Relaxed structures: Mg2PbP2

In Mg2PbP2, every Mg atom was replaced by Zn, Cd, Sn or Hg. Each began in the structure of Mg2PbP2, and the atoms and the lattice relaxed within its symmetry.

Cd2PbP2 (P-4m2), held on the lattice of Mg2PbP2, relaxed in PBE:
{"group": "P-4m2", "cell": {"a": 3.773, "c": 7.836}, "sites": [["Cd", "2g", 0, 0.5, 0.1409], ["P", "2g", 0, 0.5, 0.7904], ["Pb", "1d", 0, 0, 0.5]]}
